Relaxed surfaces of K5Nb12O32 (P2/m)

Miller indices refer to the conventional cell with roughly a = 9.2 Å, b = 3.8 Å, c = 21.2 Å, beta = 97.2°. A slab's termination, or an adsorbate's site, needn't be the most stable one. Unless it was free, the lattice is the bulk crystal's, which may come from another functional.

A (001) slab (10 K, 24 Nb and 64 O atoms), relaxed in r2SCAN with the first 64 atoms held:
98
Lattice="7.6101 0 0 0 9.1662 0 0 0 36.7478" pbc="T T F"
O 1.903 4.221 12.031
O 5.708 4.221 12.031
O 1.903 7.018 12.092
O 5.708 7.018 12.092
O 1.903 1.071 12.384
O 5.708 1.071 12.384
Nb 0 1.101 12.976
Nb 3.805 1.101 12.976
Nb 1.903 5.58 13.244
Nb 5.708 5.58 13.244
O 0 5.623 13.789
O 3.805 5.623 13.789
O 0 2.514 14.099
O 3.805 2.514 14.099
O 0 8.844 14.096
O 3.805 8.844 14.096
O 1.903 4.231 15.04
O 5.708 4.231 15.04
O 1.903 7.064 15.024
O 5.708 7.064 15.024
Nb 0 3.936 15.613
Nb 3.805 3.936 15.613
Nb 0 7.384 15.562
Nb 3.805 7.384 15.562
O 0 5.658 16.535
O 3.805 5.658 16.535
O 0 2.817 16.948
O 3.805 2.817 16.948
O 0 8.478 16.918
O 3.805 8.478 16.918
K 1.903 1.063 18.003
K 5.708 1.063 18.003
K 1.903 5.782 18.745
K 5.708 5.782 18.745
O 0 4.029 19.8
O 3.805 4.029 19.8
O 0 7.534 19.829
O 3.805 7.534 19.829
O 0 1.188 20.213
O 3.805 1.188 20.213
Nb 0 2.909 21.135
Nb 3.805 2.909 21.135
Nb 0 8.628 21.186
Nb 3.805 8.628 21.186
O 1.903 2.615 21.708
O 5.708 2.615 21.708
O 1.903 8.948 21.723
O 5.708 8.948 21.723
O 0 4.332 22.649
O 3.805 4.332 22.649
O 0 7.168 22.651
O 3.805 7.168 22.651
O 0 1.223 22.959
O 3.805 1.223 22.959
Nb 1.903 1.266 23.504
Nb 5.708 1.266 23.504
Nb 0 5.745 23.771
Nb 3.805 5.745 23.771
O 1.903 5.775 24.364
O 5.708 5.775 24.364
O 1.903 2.624 24.717
O 5.708 2.624 24.717
O 1.903 8.994 24.656
O 5.708 8.994 24.656
K 0 0.185 8.019
K 3.805 5.66 9.016
O 1.891 3.844 9.214
O 5.719 3.844 9.214
O 1.791 7.453 9.256
O 5.819 7.453 9.256
O 1.864 1.025 9.666
O 5.746 1.025 9.666
K 0 5.583 10.03
Nb 1.91 2.724 10.572
Nb 5.7 2.724 10.572
Nb 1.909 8.496 10.69
Nb 5.701 8.496 10.69
O 0 2.489 11.133
O 3.805 2.453 11.132
O 0 8.801 11.181
O 3.805 8.794 11.164
O 0 4.393 25.615
O 3.805 4.357 25.614
O 0 7.218 25.583
O 3.805 7.211 25.567
Nb 1.896 7.516 26.058
Nb 5.714 7.516 26.058
Nb 1.895 4.122 26.175
Nb 5.715 4.122 26.175
K 3.805 1.263 26.718
O 1.941 5.821 27.082
O 5.669 5.821 27.082
O 1.914 3.001 27.534
O 5.696 3.001 27.534
O 2.014 8.558 27.492
O 5.596 8.558 27.492
K 0 1.186 27.732
K 3.805 6.66 28.728

A (100) slab (10 K, 24 Nb and 64 O atoms), relaxed in r2SCAN:
98
Lattice="3.805 0 0 0 21.3145 0 0 0 33.5773" pbc="T T F"
O 0 10.839 7.734
O 1.903 16.062 8.026
O 1.903 0.614 8.269
O 1.903 13.04 8.366
Nb 0 12.355 8.574
K 0 19.915 8.642
O 0 5.847 9.034
O 0 2.738 9.128
Nb 1.903 2.051 9.29
Nb 1.903 15.095 9.446
O 0 14.438 9.605
K 1.903 9.405 9.814
O 0 11.715 10.29
Nb 0 4.773 10.375
O 1.903 4.048 10.475
O 1.903 19.307 10.502
O 1.903 16.408 10.782
O 1.903 1.322 10.948
O 1.903 13.45 11.361
O 0 8.719 11.605
O 0 5.899 11.827
Nb 0 13.131 11.836
Nb 1.903 18.085 11.797
O 0 3.041 12.136
O 0 17.739 12.256
K 0 21.086 12.336
Nb 1.903 2.799 12.577
O 0 14.851 12.839
Nb 0 7.591 12.945
O 0 12.01 13.163
O 1.903 19.42 13.328
O 1.903 7.128 13.372
O 1.903 1.429 13.704
O 1.903 4.228 13.876
O 1.903 16.798 13.887
Nb 0 16.25 14.017
O 0 8.817 14.51
K 1.903 11.094 14.837
O 0 6.108 14.977
O 0 18.287 15.031
Nb 1.903 5.623 15.145
Nb 1.903 18.875 15.176
K 0 1.672 15.605
O 0 15.385 15.604
O 1.903 20.441 16.003
O 1.903 7.576 16.149
Nb 0 8.19 16.346
O 0 12.58 16.409
O 1.903 4.591 16.648
O 1.903 17.721 16.93
O 0 9.732 17.168
Nb 0 14.122 17.231
O 1.903 14.736 17.429
O 1.903 1.871 17.574
O 0 6.927 17.973
K 0 20.641 17.972
Nb 1.903 3.437 18.402
Nb 1.903 16.689 18.432
O 0 4.026 18.547
O 0 16.204 18.6
K 1.903 11.219 18.74
O 0 13.496 19.067
Nb 0 6.063 19.56
O 1.903 5.515 19.69
O 1.903 18.085 19.702
O 1.903 20.883 19.873
O 1.903 2.893 20.25
O 1.903 15.184 20.205
O 0 10.303 20.414
Nb 0 14.721 20.632
O 0 7.461 20.739
Nb 1.903 19.513 21
K 0 1.227 21.241
O 0 4.573 21.321
O 0 19.272 21.441
Nb 0 9.182 21.741
Nb 1.903 4.228 21.78
O 0 16.413 21.75
O 0 13.594 21.973
O 1.903 8.863 22.216
O 1.903 20.991 22.629
O 1.903 5.905 22.795
O 1.903 3.006 23.075
O 1.903 18.265 23.102
Nb 0 17.54 23.203
O 0 10.597 23.287
K 1.903 12.907 23.764
O 0 7.874 23.972
Nb 1.903 7.217 24.131
Nb 1.903 20.262 24.287
O 0 19.574 24.449
O 0 16.466 24.543
K 0 2.397 24.935
Nb 0 9.958 25.003
O 1.903 9.273 25.211
O 1.903 0.384 25.308
O 1.903 6.251 25.552
O 0 11.474 25.843

A (100) slab (15 K, 36 Nb and 96 O atoms), relaxed in r2SCAN:
147
Lattice="3.805 0 0 0 21.3145 0 0 0 42.689" pbc="T T F"
O 0 11.959 6.767
O 1.903 13.892 7.928
Nb 0 13.132 8.004
O 1.903 17.073 8.154
O 1.903 0.622 8.448
K 0 19.591 8.662
O 0 5.796 9.068
Nb 1.903 15.705 9.233
O 0 2.774 9.284
O 0 15.056 9.3
Nb 1.903 2.071 9.424
O 0 12.189 9.603
Nb 0 4.847 10.485
K 1.903 10.31 10.528
O 1.903 4.131 10.626
O 1.903 19.46 10.682
O 1.903 13.711 10.935
O 1.903 16.565 10.868
O 1.903 1.403 11.12
Nb 0 13.389 11.375
O 0 6.095 11.876
O 0 8.957 11.857
Nb 1.903 18.218 11.945
O 0 3.159 12.282
O 0 17.812 12.346
O 0 11.998 12.441
K 0 21.175 12.566
Nb 1.903 2.884 12.673
O 0 14.858 12.686
Nb 0 7.698 13.077
O 1.903 7.262 13.519
O 1.903 19.43 13.524
O 1.903 1.569 13.865
O 1.903 16.727 13.874
O 1.903 4.348 13.976
Nb 0 16.186 13.978
K 1.903 11.136 14.476
O 0 8.91 14.709
O 0 6.208 15.08
O 0 18.129 15.104
Nb 1.903 5.748 15.239
Nb 1.903 18.709 15.333
O 0 15.201 15.49
K 0 2.56 15.577
O 0 12.399 16.059
O 1.903 7.641 16.332
O 1.903 20.189 16.269
Nb 0 8.266 16.533
O 1.903 4.656 16.707
O 1.903 17.363 16.894
Nb 0 13.844 17.04
O 1.903 14.422 17.285
O 1.903 1.951 17.499
O 0 9.745 17.452
K 0 21.137 17.847
O 0 6.959 18.165
Nb 1.903 3.455 18.443
Nb 1.903 16.368 18.409
O 0 15.834 18.524
O 0 4.027 18.581
O 0 13.12 18.867
K 1.903 10.976 19.108
Nb 0 6.049 19.729
O 1.903 17.709 19.673
O 1.903 20.622 19.728
O 1.903 5.448 19.812
O 1.903 14.793 20.088
O 1.903 2.757 20.22
Nb 0 14.294 20.455
Nb 1.903 19.286 20.887
O 0 7.352 20.977
O 0 10.196 20.952
K 0 0.998 21.344
O 0 18.876 21.305
O 0 4.434 21.384
O 0 13.115 21.737
O 0 15.958 21.712
Nb 1.903 4.024 21.802
Nb 0 9.017 22.234
O 1.903 20.554 22.469
O 1.903 8.517 22.601
O 1.903 17.862 22.877
O 1.903 2.688 22.961
O 1.903 5.601 23.015
Nb 0 17.261 22.96
K 1.903 12.335 23.581
O 0 10.19 23.822
O 0 19.283 24.108
O 0 7.476 24.165
Nb 1.903 19.855 24.246
Nb 1.903 6.943 24.28
O 0 16.352 24.524
K 0 2.174 24.841
O 1.903 0.045 25.19
O 0 13.566 25.237
O 1.903 8.888 25.404
Nb 0 9.467 25.649
O 1.903 5.947 25.795
O 1.903 18.654 25.982
Nb 0 15.045 26.156
O 1.903 3.122 26.42
O 1.903 15.669 26.357
O 0 10.911 26.63
K 0 20.75 27.112
O 0 8.109 27.199
Nb 1.903 4.601 27.356
Nb 1.903 17.562 27.45
O 0 5.181 27.585
O 0 17.102 27.609
O 0 14.4 27.98
K 1.903 12.174 28.213
Nb 0 7.124 28.711
O 1.903 18.962 28.713
O 1.903 0.427 28.824
O 1.903 6.584 28.815
O 1.903 3.881 29.165
O 1.903 16.048 29.17
Nb 0 15.612 29.612
O 0 8.453 30.003
Nb 1.903 20.426 30.016
K 0 2.135 30.123
O 0 11.312 30.248
O 0 5.499 30.343
O 0 20.151 30.407
Nb 1.903 5.092 30.744
O 0 14.353 30.832
O 0 17.215 30.813
Nb 0 9.921 31.314
O 1.903 0.592 31.569
O 1.903 6.745 31.821
O 1.903 9.6 31.754
O 1.903 3.851 32.007
O 1.903 19.179 32.063
K 1.903 13 32.161
Nb 0 18.463 32.204
O 0 11.122 33.086
Nb 1.903 21.239 33.265
O 0 8.254 33.389
O 0 20.536 33.405
Nb 1.903 7.605 33.456
O 0 17.514 33.621
K 0 3.719 34.027
O 1.903 1.374 34.241
O 1.903 6.237 34.535
Nb 0 10.178 34.685
O 1.903 9.418 34.761
O 0 11.352 35.922

A (011) slab (15 K, 36 Nb and 96 O atoms), relaxed in r2SCAN with the first 49 atoms held:
147
Lattice="9.1662 0 0 -2.3204 21.5268 0 0 0 26.3115" pbc="T T F"
O 3.801 1.683 11.525
O 7.495 1.788 11.544
O 4.029 12.503 11.535
O 7.534 12.532 11.54
O 1.028 2.208 11.619
O 1.188 12.91 11.608
Nb 2.742 3.084 11.777
Nb 8.494 3.237 11.804
Nb 2.909 13.817 11.771
Nb -0.539 13.867 11.78
O 4.221 4.52 12.035
O 7.018 4.58 12.045
O 4.332 15.308 12.039
O 7.168 15.31 12.039
O 1.071 4.868 12.097
O 1.223 15.612 12.094
Nb 5.58 5.714 12.249
Nb 5.745 16.412 12.237
O 4.231 7.482 12.566
O 7.064 7.467 12.564
O 4.374 18.235 12.565
O 7.199 18.175 12.554
K 1.147 20.419 12.957
K 1.063 10.399 13.09
K 0 0 13.156
K 5.782 11.128 13.221
K 5.699 1.108 13.355
O 2.471 3.291 13.747
O 2.615 14.045 13.745
O -0.218 14.06 13.748
O -0.354 3.352 13.758
Nb 1.101 5.115 14.074
Nb 1.266 15.813 14.063
O 5.623 5.914 14.218
O 5.775 16.659 14.214
O -0.323 6.217 14.272
O 2.514 6.219 14.273
O -0.172 16.947 14.266
O 2.624 17.007 14.277
Nb 3.936 7.709 14.54
Nb 7.384 7.66 14.531
Nb -1.648 18.29 14.507
Nb 4.104 18.443 14.535
O 5.658 8.617 14.703
O 5.818 19.319 14.692
O -0.688 8.995 14.771
O 2.817 9.023 14.776
O -0.65 19.739 14.768
O 3.045 19.843 14.786
O 1.136 3.656 7.108
O 1.191 14.313 7.238
O 4.202 5.398 7.846
O 7.135 5.405 7.911
O 3.762 13.349 7.93
O 4.304 16.199 7.877
O 7.24 16.192 7.869
O 7.808 2.621 7.979
O -1.318 13.344 8.041
O 3.593 2.584 8.072
Nb 2.747 4.139 8.093
Nb 8.624 4.186 8.062
Nb 2.882 14.842 8.088
Nb -0.489 14.88 8.125
O 1.103 5.672 8.5
Nb 5.647 6.662 8.531
O 1.189 16.438 8.495
Nb 5.757 17.339 8.528
O 6.951 8.05 8.845
O 4.509 18.831 8.832
O 4.283 8.034 8.885
O -2.025 18.788 8.855
K 3.538 0.097 9.344
K 8.637 0.478 9.341
K 1.002 11.208 9.437
K 5.757 12.053 9.4
K 5.711 3.163 9.657
O -0.371 4.103 9.987
O 2.504 4.081 10.017
O -0.218 14.844 10.024
O 2.62 14.77 9.986
O 5.654 6.245 10.33
Nb 1.262 16.593 10.341
Nb 1.072 5.882 10.361
O 5.786 17.09 10.366
O -0.384 6.947 10.595
O 2.728 17.655 10.578
O 2.492 6.97 10.659
Nb 3.879 8.416 10.743
O -0.117 17.756 10.678
Nb -1.622 19.029 10.712
Nb 4.083 19.108 10.734
Nb 7.385 8.371 10.75
O -0.705 9.74 10.922
O 2.794 9.785 10.885
O -0.673 20.524 10.908
O 5.642 9.242 10.976
O 5.81 19.948 10.993
O 3.009 20.495 10.957
O 1.036 1.579 15.319
O 1.203 12.284 15.336
O 3.837 1.031 15.354
O 7.519 1.003 15.403
O 4.052 11.742 15.427
O 7.551 11.787 15.39
Nb 2.763 2.419 15.578
Nb 8.468 2.498 15.599
O 6.963 3.77 15.634
Nb 2.967 13.11 15.568
Nb -0.539 13.156 15.561
O 4.118 3.872 15.733
O 4.354 14.557 15.652
O 7.229 14.58 15.716
O 1.06 4.437 15.945
Nb 5.584 4.934 15.97
O 1.192 15.282 15.981
Nb 5.773 15.645 15.951
O 7.064 6.683 16.288
O 4.225 6.756 16.326
O 4.342 17.446 16.295
O 7.217 17.423 16.325
K 1.135 18.363 16.655
K 1.089 9.474 16.912
K 5.843 10.319 16.875
K -1.792 21.049 16.97
K 3.308 21.43 16.967
O 2.563 13.493 17.427
O -0.295 2.739 17.457
O 2.337 2.696 17.48
O -0.105 13.476 17.467
Nb 1.089 4.188 17.783
O 5.656 5.089 17.816
Nb 1.198 14.865 17.78
O 5.743 15.855 17.812
Nb 7.335 6.647 18.187
Nb 3.964 6.684 18.223
Nb -1.778 17.341 18.249
Nb 4.099 17.388 18.219
O 3.253 18.942 18.239
O 8.164 8.183 18.271
O -0.962 18.906 18.332
O -0.394 5.334 18.443
O 2.542 5.328 18.435
O 3.084 8.178 18.382
O -0.29 16.122 18.4
O 2.643 16.128 18.466
O 5.655 7.214 19.073
O 5.71 17.871 19.203

A (010) slab (15 K, 36 Nb and 96 O atoms), relaxed in r2SCAN with the first 49 atoms held:
147
Lattice="9.1662 0 0 -2.3204 21.1878 0 0 0 25.0726" pbc="T T F"
O 3.801 1.369 11.585
O 7.495 1.475 11.585
O 1.028 1.902 11.585
Nb 2.742 2.791 11.585
Nb 8.494 2.947 11.585
O 4.221 4.251 11.585
O 7.018 4.312 11.585
O 1.071 4.604 11.585
Nb 5.58 5.464 11.585
O 7.064 7.244 11.585
O 4.231 7.26 11.585
K 1.063 10.223 11.585
K 5.782 10.965 11.585
O -0.218 13.943 11.585
O 2.615 13.928 11.585
Nb 1.266 15.724 11.585
O 5.775 16.584 11.585
O -0.172 16.876 11.585
O 2.624 16.937 11.585
Nb -1.648 18.241 11.585
Nb 4.104 18.396 11.585
O 5.818 19.286 11.585
O -0.65 19.713 11.585
O 3.045 19.819 11.585
K 0 0 13.488
K 5.699 1.125 13.488
O 2.471 3.344 13.488
O -0.354 3.406 13.488
Nb 1.101 5.196 13.488
O 5.623 6.009 13.488
O -0.323 6.316 13.488
O 2.514 6.319 13.488
Nb 3.936 7.833 13.488
Nb 7.384 7.782 13.488
O 5.658 8.755 13.488
O -0.688 9.138 13.488
O 2.817 9.168 13.488
O 4.029 12.02 13.488
O 7.534 12.049 13.488
O 1.188 12.433 13.488
Nb -0.539 13.406 13.488
Nb 2.909 13.355 13.488
O 4.332 14.869 13.488
O 7.168 14.871 13.488
O 1.223 15.179 13.488
Nb 5.745 15.991 13.488
O 4.374 17.844 13.488
O 7.199 17.782 13.488
K 1.147 20.063 13.488
K 0 0 6.392
O 1.145 2.546 6.911
O 5.7 18.642 6.911
O 4.207 4.446 7.295
O 7.174 4.541 7.289
O -0.328 16.647 7.289
O 2.639 16.742 7.295
O 7.78 1.774 7.617
O -0.934 19.414 7.617
Nb 8.608 3.331 7.731
Nb -1.763 17.856 7.731
Nb 2.793 3.187 7.789
Nb 5.642 5.753 7.775
O 4.309 7.211 7.839
O 6.946 7.226 7.826
O -0.1 13.962 7.826
O 2.537 13.977 7.839
Nb 1.204 15.435 7.775
Nb 4.053 18.001 7.789
O 1.095 4.806 7.879
O 5.75 16.381 7.879
O 3.644 1.664 7.953
O 3.202 19.524 7.953
K 1.042 10.414 8.094
K 5.803 10.774 8.094
K 6.061 0.728 9.405
K 0.785 20.46 9.405
O 2.82 9.225 9.55
O 4.026 11.962 9.55
O 8.777 3.487 9.619
O 5.654 5.752 9.617
Nb 3.899 7.843 9.635
O -0.723 9.197 9.567
O 7.569 11.991 9.567
Nb 2.947 13.344 9.635
O 1.191 15.435 9.617
O -1.932 17.701 9.619
O 2.477 3.463 9.662
Nb 1.092 5.291 9.691
O -0.363 6.389 9.745
Nb 7.393 7.792 9.65
O 5.645 8.725 9.738
O 1.201 12.462 9.738
Nb -0.547 13.396 9.65
O 7.209 14.798 9.745
Nb 5.754 15.897 9.691
O 4.369 17.725 9.662
O 2.519 6.407 9.776
O 4.327 14.781 9.776
O 1.013 1.861 15.342
O 4.285 4.096 15.277
O 2.561 17.091 15.277
O 5.833 19.327 15.342
Nb 2.753 2.739 15.402
Nb 8.518 2.932 15.447
O 7.082 4.272 15.383
O 1.031 4.799 15.445
Nb 5.589 5.37 15.37
O 4.206 7.141 15.421
O 7.037 7.164 15.42
O -0.191 14.024 15.42
O 2.64 14.047 15.421
Nb 1.257 15.818 15.37
O 5.814 16.389 15.445
O -0.236 16.916 15.383
Nb -1.672 18.256 15.447
Nb 4.093 18.449 15.402
O 3.849 1.365 15.468
O 2.997 19.823 15.468
O 7.453 1.513 15.561
O -0.607 19.675 15.561
K 1.04 10.102 15.727
K 5.805 11.086 15.727
K 0 0 17.042
O 2.466 3.398 17.193
O 5.563 5.703 17.206
O -0.957 8.913 17.213
O 3.005 8.863 17.215
O 3.841 12.324 17.215
O 7.802 12.275 17.213
O 1.283 15.485 17.206
O 4.379 17.79 17.193
O -0.224 3.398 17.319
Nb 1.075 4.902 17.317
Nb 3.925 7.398 17.312
Nb 7.329 7.424 17.288
Nb -0.484 13.764 17.288
Nb 2.921 13.79 17.312
Nb 5.77 16.286 17.317
O 7.07 17.789 17.319
K 5.504 2.769 17.392
K 1.342 18.419 17.392
O -0.42 6.131 17.707
O 7.266 15.057 17.707
O 2.526 6.098 17.841
O 4.319 15.09 17.841
O 5.61 8.06 18.046
O 1.236 13.128 18.046

A (11-2) slab (20 K, 48 Nb and 128 O atoms), relaxed in r2SCAN with the first 73 atoms held:
196
Lattice="9.9246 0 0 4.8638 22.0592 0 0 0 28.779" pbc="T T F"
O 5.19 18.826 11.93
O 7.535 14.836 11.955
Nb 8.905 16.705 12.005
O 3.178 7.914 12.077
O 10.16 18.015 12.168
Nb 11.526 19.574 12.307
O 10.144 2.425 12.389
O 8.168 7.011 12.351
O 12.187 12.953 12.366
K 8.066 21.348 12.442
K 5.263 1.689 12.638
O 11.067 10.084 12.714
O 5.162 16.027 12.729
O 13.11 20.612 12.691
Nb 1.803 3.463 12.773
O 3.169 5.022 12.911
O 10.152 15.124 13.002
O 8.139 4.211 13.15
Nb 4.424 6.332 13.074
O 5.794 8.201 13.125
Nb 9.482 6.087 13.187
O 10.787 7.315 13.395
O 13.07 18.012 13.427
Nb 2.177 8.921 13.497
K 8.718 11.4 13.462
O 2.781 2.209 13.558
O 5.499 13.355 13.648
Nb 4.755 19.79 13.607
O 5.678 21.31 13.565
Nb 6.509 14.775 13.674
O 8.137 16.666 13.829
O 5.752 5.379 13.924
O 3.767 9.991 13.875
K 8.466 0.978 14.228
O 10.748 4.454 14.207
O 11.047 19.562 14.248
O 6.119 18.636 14.531
O 3.734 7.35 14.626
O 8.104 14.024 14.58
Nb 7.115 4.226 14.848
Nb 5.361 9.241 14.781
O 6.372 10.66 14.807
O 6.193 2.705 14.89
O 9.09 21.806 14.897
O 8.725 6.004 15.028
K 3.152 12.615 14.993
Nb 9.694 15.094 14.958
O 11.008 16.7 15.06
O 6.076 15.814 15.33
Nb 12.313 17.929 15.268
O 13.656 19.804 15.305
Nb 7.446 17.683 15.381
O 11.644 8.892 15.453
O 8.701 18.993 15.544
O 6.709 7.989 15.726
O 10.728 13.931 15.741
Nb 10.068 20.552 15.682
K 1.744 0.267 15.818
O 8.685 3.403 15.764
K 3.805 2.667 16.013
Nb 10.269 4.441 16.148
O 9.609 11.062 16.089
O 13.627 17.005 16.104
O 11.651 21.59 16.066
O 1.71 6 16.287
Nb 2.965 7.31 16.45
O 8.693 16.102 16.378
O 6.68 5.189 16.525
O 4.336 9.179 16.5
Nb 8.023 7.065 16.562
O 9.329 8.293 16.77
K 7.26 12.378 16.837
O 11.611 18.99 16.802
O 8.143 8.028 7.002
O 11.273 14.573 7.073
O 4.39 15.377 7.522
O 9.104 16.621 7.614
O 3.489 12.551 7.673
O 2.398 1.562 7.916
O 6.848 5.392 7.951
Nb 12.829 14.166 7.998
K 8.865 19.21 8.007
K 5.073 10.471 8.143
Nb 8.138 6.781 8.2
Nb 0.599 2.209 8.289
O 1.775 4.039 8.365
O 6.601 17.77 8.444
Nb 10.13 15.505 8.454
O 11.473 19.711 8.465
O 9.465 0.83 8.615
Nb 5.686 16.164 8.646
O 11.856 16.761 8.596
O 9.869 6.169 8.701
O 9.067 13.909 8.68
O 4.706 6.852 8.834
Nb 12.585 18.459 9.029
O 4.428 19.18 9.102
O 4.616 3.88 9.222
O 2.802 9.175 9.333
O 6.7 14.866 9.306
K 6.739 0.249 9.378
Nb 3.173 2.479 9.418
Nb 5.729 5.32 9.536
O 9.593 3.382 9.694
O 11.985 14.11 9.695
Nb 11.037 5.089 9.758
O 7.364 7.397 9.778
O 2.359 6.357 10.08
Nb 3.714 7.892 10.127
O 4.655 16.752 10.09
O 6.967 20.326 10.112
K 10.344 10.464 10.187
Nb 6.126 18.797 10.173
O 7.016 12.303 10.322
Nb 8.052 13.713 10.343
O 3.886 1.2 10.409
O 9.712 15.738 10.441
O 5.29 9.032 10.544
O 7.141 4.459 10.551
O 2.3 3.563 10.865
O 12.464 18.472 10.921
K 0.037 0.042 11.023
O 7.561 17.642 11.083
O 9.656 13.01 11.216
O 5.202 6.305 11.263
O 7.663 1.79 11.427
Nb 8.537 3.339 11.378
Nb 6.855 8.321 11.475
O 10.579 20.844 11.543
O 10.147 5.067 11.613
O 7.877 9.729 11.567
Nb 11.202 14.148 11.585
K 4.755 11.581 11.824
O 12.465 15.731 11.775
Nb 3.852 16.946 11.938
O 9.329 0.206 16.94
Nb 10.64 9.9 16.893
O 3.999 14.267 16.878
O 1.318 3.213 16.952
Nb 5.003 15.685 16.989
Nb 13.315 20.729 17
O 6.626 17.666 17.173
O 4.27 6.34 17.309
O 12.199 10.951 17.301
K 6.992 1.914 17.463
O 9.279 5.483 17.531
O 9.646 20.519 17.628
O 2.934 0.74 17.897
O 6.573 14.956 17.924
O 4.676 19.547 17.896
O 2.233 8.29 18.011
O 4.685 3.645 18.244
Nb 3.904 10.137 18.244
Nb 5.709 5.072 18.279
O 4.979 11.523 18.307
K 11.469 13.451 18.302
Nb 8.122 16.093 18.318
O 7.277 7.095 18.397
O 9.485 17.702 18.407
Nb 10.61 19.056 18.584
O 4.429 16.588 18.681
O 9.833 10.004 18.753
O 12.344 20.944 18.761
Nb 6.13 18.68 18.865
O 7.28 20.068 19.013
O 7.288 4.359 19.052
O 9.08 14.845 19.109
K 0.793 1.735 19.197
O 5.177 8.775 19.153
Nb 8.413 21.771 19.205
O 5.353 0.794 19.462
Nb 8.961 5.608 19.566
O 10.285 7.018 19.633
O 7.16 17.144 19.604
K 2.577 5.033 19.724
O 11.933 18.222 19.695
O 2.856 10.031 19.834
O 5.246 6.066 19.922
Nb 6.366 7.635 19.953
Nb 11.667 8.401 20.054
Nb 13.571 17.37 20.199
O 10.067 20.215 20.199
Nb 11.381 21.661 20.212
O 9.837 4.218 20.269
Nb 9.017 10.069 20.46
K 6.938 13.646 20.502
O 5.036 18.633 20.482
O 2.692 0.359 20.584
O 7.414 9.079 20.748
O 7.781 6.349 20.84
O 2.822 7.372 20.926
O 8.693 11.748 20.856
O 7.433 0.482 21.444
O 10.475 9.315 21.363
K 7.432 3.244 21.518
O 13.395 16.21 21.465
